Relaxed structures: amorphous SiO2/HfO2 with an oxide layer of 75% Nb and 25% P

Each slab has the added oxide between SiO2 below and HfO2 above. Learned potentials melted, quenched and relaxed it. DFT then relaxed only its middle, for up to 12 steps.

A slab (Hf24Nb6O116P2Si24), relaxed in r2SCAN:
172
Lattice="10.5 0 0 0 10.5 0 0 0 30" pbc="T T F"
O 2.996 5.014 5.078
O 5.246 6.572 5.419
O 5.366 3.873 5.479
Si 4.455 5.193 5.781
O 0.257 4.085 6.043
O 7.318 8.254 6.014
Si 1.819 4.564 6.146
O 7.016 1.911 6.218
O 10.146 8.079 6.368
Si 5.887 7.631 6.504
O 3.101 0.407 6.599
Si 5.922 2.995 6.739
O 2.465 3.141 6.667
O 1.563 6.036 6.809
O 4.772 8.794 6.757
Si 8.675 8.676 6.851
O 8.685 10.321 6.9
Si 0.922 7.451 7.248
O 2.119 8.527 7.186
Si 8.118 1.306 7.252
Si 3.167 1.871 7.347
Si 3.418 9.474 7.332
O 9.255 2.443 7.363
O 4.248 5.209 7.439
O 4.739 2.2 7.496
Si 10.026 3.853 7.496
O 6.521 4.073 7.83
O 9.201 5.213 7.897
O 6.17 6.789 7.877
Si 5.619 5.339 8.35
O 8.483 7.932 8.277
O 7.323 1.287 8.667
O 0.644 3.569 8.65
O 0.328 7.123 8.742
O 2.486 1.594 8.803
Si 9.276 6.598 8.796
O 3.622 9.763 8.935
Si 2.596 0.235 9.699
O 5.432 5.477 9.923
O 1.124 10.094 9.898
O 9.162 0.599 10.038
Si 7.737 1.311 10.22
Si 1.062 3.337 10.225
O 8.83 6.325 10.3
O 7.5 2.893 10.662
O 2.623 3.389 10.733
Si 0.05 0.426 10.806
O 0.589 1.941 10.878
O 3.175 0.691 11.127
O 0.312 4.466 11.112
O 4.964 2.514 11.263
Si 5.581 6.068 11.434
O 7.037 0.491 11.458
Si 3.404 2.252 11.608
Si 6.313 3.217 11.734
Si 8.465 6.685 11.835
O 4.198 6.791 11.825
O 6.865 6.999 11.765
O 5.962 4.693 12.219
O 10.328 10.215 12.208
O 1.689 7.846 12.504
Si 10.325 4.442 12.646
O 9.316 7.828 12.552
O 8.885 5.303 12.669
Si 3.249 7.536 12.936
Si 6.727 0.818 13.031
O 6.903 2.499 13.121
O 3.047 2.074 13.174
O 9.745 3.105 13.313
O 3.863 8.95 13.348
O 5.237 0.536 13.415
Nb 0.291 8.808 13.453
O 0.942 5.129 13.607
Nb 3.389 0.25 13.923
O 1.577 10.072 14.041
O 7.737 0.243 14.133
O 3.254 6.499 14.206
Hf 8.209 3.795 14.43
O 7.053 5.423 14.524
O 6.97 8.256 14.742
O 0.726 7.464 14.949
Nb 1.751 5.847 15.168
O 9.481 9.171 15.161
Si 7.888 9.522 15.198
O 3.591 0.403 15.699
O 9.472 4.508 15.741
Nb 6.947 6.67 15.861
O 7.245 2.886 15.967
O 1.771 4.094 16.028
O 4.849 3.208 16.486
O 8.526 7.037 16.583
O 3.128 8.253 16.644
O 3.577 5.805 16.739
O 7.402 9.84 16.745
Hf 10.38 8.02 16.927
P 6.273 3.54 16.96
O 6.45 5.066 17.048
O 0.847 6.183 16.998
O 5.48 7.555 16.961
O 0.957 9.646 17.152
Nb 10.449 4.268 17.332
P 3.995 7.183 17.26
O 0.045 2.469 17.452
Hf 3.136 3.628 17.453
Hf 2.776 10.207 17.457
O 2.616 1.752 17.802
O 6.486 2.998 18.37
Nb 6.446 9.527 18.407
O 4.635 10.067 18.505
O 9.307 4.601 18.721
O 3.882 7.249 18.779
O 9.829 7.792 18.821
O 1.56 3.942 18.916
O 9.848 0.616 19.169
Hf 0.941 1.735 19.205
O 4.136 4.089 19.175
O 7.028 8.098 19.426
O 7.03 0.291 19.539
O 2.168 10.478 19.504
Hf 5.979 3.801 20.193
O 7.274 5.271 20.418
Hf 8.801 7.569 20.424
Hf 8.658 0.794 20.64
Hf 8.94 4.183 20.647
Hf 3.641 0.637 20.678
O 7.532 2.631 20.719
Hf 2.784 4.216 20.673
O 2.098 6.079 20.748
Hf 3.608 7.28 20.741
O 2.247 2.213 20.777
O 10.06 2.396 21.042
O 4.793 2.32 21.13
O 4.638 5.632 21.156
O 9.813 5.92 21.186
O 4.333 9.278 21.166
O 9.365 9.343 21.162
O 3.393 0.588 22.802
O 8.644 0.588 22.791
O 3.394 4.067 22.8
O 8.645 4.066 22.792
O 3.407 7.577 22.797
O 8.658 7.577 22.787
O 0.674 0.579 22.998
O 5.922 0.579 22.997
O 0.675 4.072 22.998
O 5.923 4.072 22.997
O 0.685 7.575 22.988
O 5.933 7.576 22.985
Hf 4.806 2.326 23.288
Hf 10.058 2.325 23.281
Hf 4.818 5.825 23.279
Hf 10.071 5.823 23.274
Hf 4.818 9.326 23.281
Hf 10.07 9.326 23.273
Hf 2.148 0.576 24.388
Hf 7.401 0.577 24.38
Hf 2.15 4.072 24.387
Hf 7.401 4.072 24.38
Hf 2.156 7.574 24.381
Hf 7.408 7.575 24.373
O 8.702 5.824 24.743
O 8.703 9.328 24.742
O 1 2.325 24.811
O 3.444 2.328 24.769
O 6.253 2.326 24.809
O 8.695 2.326 24.76
O 1.011 5.828 24.805
O 3.452 5.824 24.752
O 6.263 5.83 24.801
O 1.01 9.322 24.804
O 3.452 9.328 24.753
O 6.264 9.323 24.803

A slab (Hf24Nb6O116P2Si24), relaxed in r2SCAN:
172
Lattice="10.5 0 0 0 10.5 0 0 0 30" pbc="T T F"
O 10.183 8.895 5.217
O 0.717 1.18 5.44
O 9.416 6.224 5.488
O 10.373 3.712 5.566
O 7.665 4.291 5.838
O 4.187 0.811 5.935
Si 0.645 10.102 5.912
O 5.076 3.48 5.98
Si 9.2 7.764 5.983
O 7.568 8.087 6.037
O 2.51 2.918 6.117
Si 9.216 4.729 6.142
O 2.205 9.547 6.068
Si 0.905 2.618 6.243
O 4.89 8.663 6.39
Si 3.995 2.358 6.509
O 5.842 6.102 6.547
Si 6.223 4.49 6.586
Si 3.746 9.859 6.609
Si 6.169 7.696 6.846
O 10.27 10.38 7.245
O 9.73 7.758 7.518
O 9.373 4.705 7.772
O 0.59 2.769 7.863
O 4.166 2.169 8.129
O 6.368 3.982 8.114
O 3.679 10.112 8.229
Si 9.988 9.17 8.259
O 6.127 0.39 8.411
O 6.428 7.874 8.469
Si 10.389 3.931 8.785
Si 4.596 0.791 8.892
O 0.977 9.071 8.88
O 8.571 9.499 8.936
Si 7.421 0.048 9.348
O 0.984 4.952 9.313
O 8.38 1.257 9.699
Si 5.998 4.073 9.678
O 4.39 4.069 10.011
O 9.53 3.459 10.087
Si 6.771 8.088 10.058
O 1.931 7.068 10.312
O 6.541 5.42 10.363
Si 1.413 8.589 10.358
O 4.558 1.028 10.481
O 8.211 7.424 10.467
O 6.753 9.66 10.524
O 6.825 2.98 10.552
Si 8.377 2.495 10.704
Si 1.162 5.722 10.709
O 5.624 7.559 11.091
O 2.64 9.334 11.077
O 10.49 8.693 11.166
Si 3.658 4.274 11.467
O 10.278 6.121 11.482
Si 9.427 7.525 11.517
O 2.142 4.803 11.583
Si 5.902 6.093 11.697
Si 4.398 1.464 12.037
O 8.718 2.019 12.214
O 3.608 2.847 12.173
O 4.587 5.349 12.248
O 0.989 1.373 12.388
Si 3.03 9.355 12.659
O 3.571 0.359 12.84
O 5.768 1.679 12.91
O 6.956 6.051 12.916
O 8.788 7.903 12.968
O 4.257 8.424 13.286
Nb 10.151 1.466 13.434
O 1.663 8.916 13.422
Si 7.859 6.951 13.883
Si 5.87 1.297 14.481
O 6.219 10.204 14.526
O 10.399 3.027 14.552
O 8.938 5.961 14.645
O 10.356 10.463 14.599
Nb 4.985 8.825 15.026
O 6.945 7.608 15.058
O 3.242 9.721 15.141
O 7.111 2.157 15.207
Nb 1.143 9.028 15.271
O 4.614 1.644 15.408
O 2.035 7.43 15.678
O 6.622 4.582 15.755
O 10.024 7.898 15.778
O 2.57 4.374 15.871
O 4.717 7.107 15.914
O 1.875 1.819 16.05
P 9.649 6.415 15.966
Nb 0.968 3.391 16.054
O 0.289 5.473 16.217
P 7.053 3.24 16.325
Hf 3.392 0.6 16.583
Hf 3.061 6.083 16.661
Hf 6.463 6.381 16.833
O 8.454 3.348 16.912
O 4.997 9.641 16.869
O 1.597 9.841 16.969
O 8.594 6.299 17.08
O 6.103 2.838 17.498
O 4.815 5.341 17.581
O 0.38 3.273 17.87
O 6.476 7.71 18.378
O 3.508 0.466 18.613
O 2.561 5.895 18.578
O 3.465 3.317 18.674
O 6.991 5.143 18.69
O 10.223 0.179 18.822
Hf 8.825 4.189 18.779
O 10.316 8.244 18.821
O 3.317 8.351 18.775
O 7.092 10.397 18.755
Nb 5.203 3.984 18.937
Hf 5.127 9.278 18.951
O 10.426 5.347 19.086
Hf 1.53 9.458 19.065
Nb 8.843 9.597 19.209
Hf 1.631 4.149 19.284
O 8.157 2.687 19.782
O 5.306 2.538 20.246
Hf 6.839 6.649 20.25
Hf 3.238 6.897 20.309
O 8.446 7.929 20.348
Hf 6.931 1.266 20.355
Hf 3.319 1.527 20.362
Hf 10.281 6.832 20.379
O 5.061 5.236 20.484
O 5.135 7.819 20.498
O 1.793 2.71 20.555
O 1.545 7.942 20.555
O 1.97 0.017 20.692
O 5.174 0.023 20.67
O 8.555 5.391 20.723
O 8.537 0 20.83
O 1.728 5.424 20.865
O 3.4 1.238 22.43
O 6.899 1.235 22.431
O 10.405 1.24 22.432
O 3.398 6.487 22.429
O 6.902 6.484 22.427
O 10.41 6.489 22.43
O 3.396 3.96 22.627
O 6.898 3.957 22.623
O 10.4 3.96 22.623
O 3.401 9.21 22.63
O 6.899 9.207 22.624
O 10.402 9.21 22.629
Hf 1.649 5.077 22.913
Hf 5.147 5.072 22.909
Hf 8.648 5.072 22.911
Hf 1.651 10.325 22.916
Hf 5.149 10.323 22.915
Hf 8.649 10.322 22.916
Hf 3.396 2.487 24.016
Hf 6.896 2.486 24.015
Hf 10.399 2.489 24.016
Hf 3.4 7.736 24.015
Hf 6.899 7.734 24.013
Hf 10.402 7.738 24.017
O 1.649 1.195 24.389
O 5.147 1.19 24.388
O 8.645 1.191 24.387
O 1.645 3.637 24.442
O 5.148 3.632 24.437
O 8.648 3.633 24.438
O 1.649 6.443 24.389
O 5.151 6.439 24.382
O 8.65 6.441 24.382
O 1.651 8.886 24.446
O 5.151 8.88 24.44
O 8.648 8.882 24.441

A slab (Hf24Nb6O116P2Si24), relaxed in r2SCAN:
172
Lattice="10.5 0 0 0 10.5 0 0 0 30" pbc="T T F"
O 1.71 0.561 5.234
O 2.025 3.406 5.361
O 2.77 6.049 5.624
O 9.518 6.581 5.614
O 8.828 3.955 5.673
O 4.935 7.755 5.737
O 2.35 8.626 5.742
O 10.242 9.147 5.708
Si 1.447 2 5.955
O 10.325 1.927 6.078
Si 1.227 9.735 6.077
O 7.623 1.511 6.182
Si 3.375 7.465 6.192
Si 2.111 4.739 6.338
O 7.717 8.217 6.288
Si 8.882 2.516 6.449
Si 9.323 7.994 6.396
Si 9.522 5.212 6.456
Si 6.15 8.318 6.708
O 0.576 4.932 6.836
O 5.924 9.937 6.801
Si 6.875 0.625 7.349
O 2.175 1.933 7.412
O 3.033 4.495 7.633
O 1.116 10.161 7.667
O 8.635 5.38 7.824
O 3.365 7.484 7.817
O 9.944 7.774 7.902
O 8.842 2.826 8.047
O 5.944 7.46 8.088
O 8.086 10.448 8.194
O 5.98 1.523 8.341
Si 1.67 0.915 8.564
Si 8.258 4.146 8.799
Si 4.543 7.228 8.907
O 6.67 3.954 9.022
Si 3.593 4.308 9.176
O 2.927 0.368 9.396
Si 6.122 2.534 9.522
O 4.39 5.703 9.47
Si 10.18 8.319 9.5
O 0.781 1.806 9.608
O 4.562 3.064 9.728
Si 8.193 0.164 9.804
O 1.272 8.184 9.92
O 9.648 9.859 9.928
O 2.253 4.033 10.064
O 4.096 8.251 10.067
O 7.518 1.714 10.178
O 8.903 4.24 10.273
O 9.343 7.346 10.525
Si 1.476 2.786 10.752
Si 2.632 8.239 10.838
O 7.205 9.848 10.801
Si 3.235 0.505 10.98
O 4.844 0.642 11.064
O 2.498 1.817 11.572
O 2.665 9.647 11.665
Si 6.116 0.007 11.814
O 0.365 3.371 11.75
Si 9.394 4.028 11.793
O 2.77 6.948 11.809
Si 9.119 7.081 12.124
O 9.371 5.499 12.457
O 6.63 1.316 12.645
O 7.587 7.408 12.587
O 8.512 2.938 12.673
O 5.654 9.309 12.742
O 10.226 8.004 12.928
Si 3.405 6.749 13.3
O 5.037 6.937 13.388
Si 6.295 7.976 13.411
P 7.683 1.97 13.586
O 2.947 5.316 13.975
O 8.447 0.86 14.25
O 2.576 7.782 14.232
O 6.875 2.869 14.529
Nb 0.579 8.306 14.621
O 6.84 8.536 14.84
O 1.514 10.151 14.895
O 0.423 6.485 15.072
O 9.57 8.996 15.426
Nb 2.177 5.85 15.69
Nb 7.797 9.803 15.936
O 9.041 3.149 15.965
P 1.937 0.454 16.143
O 3.403 0.862 16.171
O 1.055 1.761 16.243
O 6.519 0.797 16.28
O 4.008 6.218 16.339
Nb 6.952 2.957 16.538
O 1.91 7.634 16.645
O 6.411 4.653 16.794
O 9.004 0.569 17.08
O 1.776 4.755 17.107
O 4.806 9.154 17.095
Nb 9.931 2.209 17.22
O 1.572 10.117 17.348
Nb 3.621 7.779 17.407
O 7.674 8.983 17.531
O 5.265 2.661 17.57
Hf 4.912 0.618 17.7
O 8.029 2.867 18.171
Hf 5.165 4.687 18.549
O 10.432 3.438 18.733
O 3.757 6.31 18.834
O 3.314 0.837 19.039
O 6.811 6.047 18.978
O 2.949 8.609 18.991
O 10.312 8.873 19.044
O 6.634 0.564 19.051
O 10.332 0.926 19.068
Hf 8.595 10.065 19.1
O 10.179 5.906 19.16
O 3.462 3.773 19.345
Hf 1.55 4.748 19.253
Hf 8.424 4.761 19.427
Hf 1.505 9.986 19.415
O 6.279 3.755 19.871
O 8.29 8.503 20.39
Hf 6.85 1.97 20.54
Hf 10.239 7.448 20.51
O 5.12 8.524 20.498
Hf 3.219 2.135 20.564
Hf 10.295 2.207 20.622
Hf 6.626 7.287 20.612
Hf 3.419 7.444 20.635
O 1.445 3.366 20.744
O 8.629 3.315 20.786
O 1.655 6.05 20.839
O 8.564 0.748 20.947
O 1.478 8.58 20.93
O 1.56 0.844 21.026
O 5.015 1.356 21.096
O 4.985 6.028 21.122
O 8.482 6.009 21.066
O 3.276 1.972 22.707
O 6.776 1.979 22.712
O 10.27 1.976 22.701
O 3.284 7.22 22.702
O 6.791 7.227 22.706
O 10.275 7.222 22.697
O 3.281 4.693 22.902
O 6.78 4.7 22.909
O 10.28 4.694 22.898
O 3.283 9.945 22.894
O 6.781 9.949 22.901
O 10.277 9.948 22.891
Hf 1.529 0.56 23.18
Hf 5.031 0.563 23.192
Hf 8.529 0.567 23.186
Hf 1.53 5.806 23.184
Hf 5.031 5.811 23.191
Hf 8.533 5.815 23.188
Hf 3.277 3.222 24.294
Hf 6.778 3.229 24.298
Hf 10.276 3.223 24.29
Hf 3.282 8.474 24.285
Hf 6.786 8.477 24.291
Hf 10.281 8.476 24.28
O 1.53 7.179 24.65
O 1.521 1.926 24.655
O 5.024 1.929 24.668
O 8.529 1.934 24.664
O 1.528 4.37 24.718
O 5.025 4.372 24.722
O 8.53 4.377 24.719
O 5.036 7.18 24.661
O 8.54 7.183 24.663
O 1.532 9.62 24.705
O 5.031 9.62 24.715
O 8.534 9.627 24.712

A slab (Hf24Nb6O116P2Si24), relaxed in r2SCAN:
172
Lattice="10.5 0 0 0 10.5 0 0 0 30" pbc="T T F"
O 8.546 9.016 5.231
O 9.991 1.163 5.428
O 8.214 6.169 5.46
O 1.482 3.083 5.856
O 9.409 3.753 5.873
Si 7.879 7.685 5.994
Si 9.007 10.452 5.982
O 6.736 4.058 6.056
O 2.165 5.665 6.14
O 6.249 7.796 6.149
O 7.59 0.715 6.199
Si 10.462 2.546 6.217
Si 8.198 4.75 6.303
O 3.49 7.952 6.443
O 4.088 3.887 6.477
Si 2.477 4.132 6.624
O 5.176 10.099 6.665
Si 4.969 8.501 6.888
Si 2.273 7.023 7.038
Si 5.566 3.624 7.105
O 0.841 7.789 7.087
Si 6.334 0.602 7.218
O 9.816 9.944 7.307
O 5.664 2.043 7.418
O 8.616 7.689 7.432
O 10.492 2.224 7.799
Si 10.016 8.405 7.808
O 8.33 4.993 7.92
O 2.137 4.033 8.209
O 5.89 4.426 8.504
O 4.992 8.235 8.476
O 6.987 0.029 8.582
O 2.608 6.528 8.563
Si 7.31 4.896 9.184
Si 0.385 2.724 9.316
Si 1.865 5.173 9.31
O 10.385 8.213 9.332
O 0.375 4.391 9.619
O 1.766 1.924 9.721
O 3.518 10.387 9.721
Si 4.58 9.112 9.836
O 7.784 3.732 10.172
O 7.065 6.169 10.163
Si 7.301 10.342 10.171
O 9.743 2.091 10.284
Si 2.277 0.622 10.544
O 5.966 9.522 10.614
O 8.729 9.659 10.599
Si 10.264 9.078 10.678
O 0.973 10.16 10.748
O 2.463 5.101 10.797
O 3.792 8.145 10.826
O 7.301 1.278 10.889
Si 8.364 2.493 11.004
Si 6.658 6.236 11.746
O 0.075 7.96 11.789
O 2.819 1.108 12.036
O 5.049 6.223 11.989
Si 1.808 4.467 12.169
O 1.036 3.003 12.306
Si 4.055 7.485 12.266
O 7.236 7.615 12.397
O 8.511 2.814 12.591
O 7.268 5.038 12.604
O 0.729 5.532 12.734
O 2.575 7.192 12.784
O 3.133 3.822 12.939
Si 0.963 7.137 12.856
Si 2.386 2.343 13.013
O 4.826 8.435 13.342
Si 7.729 3.833 13.568
Nb 6.643 8.53 13.959
O 7.678 10.074 14.062
O 0.447 7.757 14.228
O 6.425 3.193 14.378
O 2.356 1.99 14.599
O 8.41 4.385 14.942
O 7.578 7.448 15.168
O 2.769 8.263 15.342
O 1.105 0.103 15.462
O 5.856 9.495 15.738
Nb 0.978 8.635 15.829
P 2.222 1.102 15.899
O 4.921 4.839 16.011
O 3.547 0.383 16.11
Nb 6.733 4.111 16.05
O 9.435 9.196 16.081
Nb 7.747 10.161 16.055
O 10.482 7.047 16.699
O 4.966 7.127 16.728
Hf 3.996 8.938 16.75
O 7.959 1.242 16.806
Nb 8.67 7.313 16.871
O 1.854 1.956 17.102
O 7.599 5.649 17.142
P 4.465 5.765 17.188
O 6.453 3.025 17.448
O 2.96 5.764 17.433
O 1.923 9.085 17.432
O 7.537 8.818 17.508
O 5.183 5.264 18.474
O 3.897 8.324 18.817
O 0.662 3.742 18.926
O 8.864 7.131 18.899
O 6.05 0.307 18.962
Hf 7.368 1.951 18.983
O 8.605 0.317 19.138
O 0.816 0.425 19.105
O 3.257 0.552 19.103
O 3.144 3.648 19.11
O 8.282 3.834 19.154
Hf 1.892 5.378 19.222
Nb 1.915 2.077 19.313
O 1.201 7.303 19.282
Hf 7.265 5.663 19.356
O 6.353 7.452 19.376
Hf 2.022 9.217 19.437
Hf 7.235 9.241 19.529
O 5.78 2.388 20.288
Hf 4.667 0.504 20.521
Hf 9.786 3.819 20.546
Hf 4.71 7.512 20.538
Hf 9.93 0.37 20.622
Hf 4.55 3.97 20.557
Hf 10.075 7.293 20.604
O 0.621 2.159 20.806
O 0.521 5.463 20.798
O 5.857 5.467 20.845
O 3.255 5.747 20.776
O 0.522 9.123 20.864
O 3.241 2.122 21.033
O 8.53 2.075 20.985
O 8.536 5.671 21.006
O 8.557 9.047 21.035
O 5.765 9.273 20.954
O 3.269 9.15 21.076
O 4.401 0.382 22.675
O 9.653 0.384 22.684
O 4.399 3.886 22.677
O 9.649 3.887 22.684
O 4.401 7.384 22.676
O 9.652 7.383 22.683
O 1.873 0.389 22.875
O 7.125 0.391 22.875
O 1.871 3.888 22.872
O 7.124 3.89 22.875
O 1.874 7.388 22.874
O 7.125 7.39 22.877
Hf 2.987 2.139 23.16
Hf 8.239 2.14 23.167
Hf 2.988 5.638 23.16
Hf 8.24 5.639 23.169
Hf 2.989 9.138 23.161
Hf 8.241 9.139 23.168
Hf 0.405 0.388 24.267
Hf 5.652 0.388 24.261
Hf 0.405 3.888 24.266
Hf 5.652 3.888 24.261
Hf 0.404 7.388 24.266
Hf 5.652 7.388 24.262
O 4.357 2.137 24.631
O 9.609 2.14 24.64
O 4.359 5.64 24.632
O 9.61 5.64 24.642
O 4.359 9.136 24.633
O 9.611 9.136 24.641
O 1.55 2.139 24.688
O 6.798 2.139 24.689
O 1.552 5.637 24.687
O 6.799 5.638 24.689
O 1.551 9.139 24.687
O 6.799 9.141 24.688

A slab (Hf24Nb6O116P2Si24), relaxed in r2SCAN:
172
Lattice="10.5 0 0 0 10.5 0 0 0 30" pbc="T T F"
O 1.194 2.421 5.196
O 9.444 0.815 5.556
O 3.773 2.955 5.622
O 1.853 4.984 5.579
O 1.628 7.661 5.674
O 5.391 8.342 5.83
Si 2.246 3.444 5.914
O 3.962 6.274 5.9
O 7.312 9.922 5.855
O 5.031 0.62 5.97
Si 0.433 1.247 6.018
O 1.341 10.381 5.975
O 9.752 8.802 6.145
Si 2.404 6.354 6.269
O 6.418 5.698 6.401
Si 0.856 8.887 6.412
Si 5.823 9.786 6.444
Si 8.786 10.09 6.408
Si 4.861 2.137 6.529
O 6.269 3.005 6.54
Si 5.295 6.881 6.544
Si 6.443 4.4 7.393
O 0.125 1.775 7.521
O 2.088 3.343 7.513
O 2.34 6.485 7.898
O 1.108 8.76 8.01
O 8.699 10.322 8.023
O 4.353 1.982 8.08
O 5.27 7.155 8.146
O 5.719 9.681 8.073
O 5.158 4.375 8.389
O 7.704 4.504 8.424
Si 0.986 2.712 8.502
Si 1.553 7.498 8.912
Si 5.941 8.342 9.001
O 0.121 3.906 9.149
Si 4.532 3.121 9.199
O 7.504 8.328 9.383
Si 8.311 9.762 9.471
O 1.64 1.71 9.574
O 0.377 6.6 9.552
O 3.234 3.795 9.85
O 7.35 0.381 10.147
Si 7.749 4.461 10.109
O 2.467 8.047 10.119
Si 0.135 5.137 10.205
O 5.003 8.681 10.284
O 5.391 2.35 10.356
O 9.632 9.434 10.357
O 7.865 2.907 10.606
O 9.085 5.186 10.693
O 6.423 5.142 10.813
Si 6.796 1.724 10.876
Si 3.531 8.952 10.927
O 2.996 10.489 11
Si 1.929 1.221 11.084
O 1.322 4.834 11.304
Si 2.742 4.007 11.374
O 0.473 0.79 11.649
Si 10.092 9.951 11.816
O 2.479 2.498 11.94
O 3.962 4.792 12.093
Si 5.57 5.125 12.238
O 6.619 1.237 12.43
O 3.725 8.45 12.46
O 8.731 10.243 12.637
O 0.46 8.985 12.791
O 5.627 6.627 12.877
O 6.267 9.143 12.996
O 6.272 4.006 13.157
Si 7.223 10.418 13.156
Si 5.069 8.08 13.286
O 1.749 0.497 14.169
Nb 0.74 9.694 14.581
O 7.386 0.116 14.773
O 8.093 5.331 14.867
O 9.447 8.084 14.897
O 4.618 8.247 14.861
Hf 6.682 3.805 15.074
O 9.823 0.339 15.436
O 5.251 5.143 15.384
O 5.405 2.143 15.61
O 8.201 2.283 15.654
O 1.997 8.767 15.71
P 8.39 0.783 15.759
Nb 8.966 6.637 15.781
O 0.196 5.841 16.259
Nb 3.773 8.857 16.442
O 5.308 10.058 16.707
O 8.037 0.183 17.134
O 3.041 0.282 17.06
Nb 4.776 1.348 17.096
Hf 4.861 5.233 17.232
O 3.624 7.07 17.19
O 1.614 4.067 17.328
O 6.719 4.133 17.283
O 7.97 7.085 17.313
O 4.102 3.421 17.501
P 0.376 4.901 17.465
O 9.633 4.09 17.745
O 6.236 1.534 18.601
O 0.647 5.881 18.693
Hf 7.817 3.607 18.844
O 5.912 6.112 18.823
O 3.77 8.93 18.798
O 1.25 8.886 18.891
O 8.944 8.915 18.923
O 3.775 1.658 18.984
O 1.252 1.778 18.963
O 8.794 1.815 18.982
Hf 2.643 3.38 19.038
O 6.535 8.969 18.994
Nb 7.884 0.075 19.125
O 3.38 5.355 19.089
Hf 2.496 0.073 19.22
Hf 2.568 7.228 19.173
Nb 7.731 7.285 19.239
O 8.371 5.484 19.412
Hf 5.213 1.857 20.428
Hf 10.37 1.94 20.41
Hf 5.131 8.905 20.435
Hf 10.44 8.892 20.424
O 6.533 3.646 20.547
Hf 4.997 5.405 20.477
Hf 10.191 5.39 20.521
O 9.266 0.128 20.594
O 4.037 3.543 20.639
O 4.03 0.079 20.748
O 9.268 3.607 20.661
O 1.282 3.779 20.715
O 3.962 7.223 20.686
O 9.207 7.263 20.685
O 6.665 0.243 20.811
O 1.286 0.102 20.904
O 1.281 7.133 20.855
O 6.556 7.208 20.914
O 0.207 1.922 22.526
O 5.456 1.921 22.527
O 0.205 5.424 22.525
O 5.455 5.423 22.526
O 0.205 8.924 22.524
O 5.455 8.921 22.525
O 2.734 1.915 22.722
O 7.984 1.916 22.723
O 2.734 5.413 22.721
O 7.984 5.414 22.724
O 2.734 8.915 22.721
O 7.984 8.915 22.721
Hf 1.62 0.165 23.011
Hf 6.871 0.164 23.009
Hf 1.621 3.665 23.01
Hf 6.871 3.666 23.011
Hf 1.621 7.165 23.008
Hf 6.871 7.165 23.01
Hf 4.207 1.914 24.112
Hf 9.458 1.915 24.111
Hf 4.206 5.414 24.111
Hf 9.457 5.415 24.11
Hf 4.207 8.913 24.11
Hf 9.457 8.915 24.11
O 0.252 0.17 24.483
O 3.062 0.164 24.536
O 5.502 0.166 24.482
O 8.312 0.165 24.534
O 0.252 3.67 24.48
O 3.061 3.663 24.536
O 5.502 3.669 24.483
O 8.312 3.665 24.538
O 0.253 7.17 24.481
O 3.061 7.163 24.534
O 5.502 7.169 24.483
O 8.312 7.165 24.535
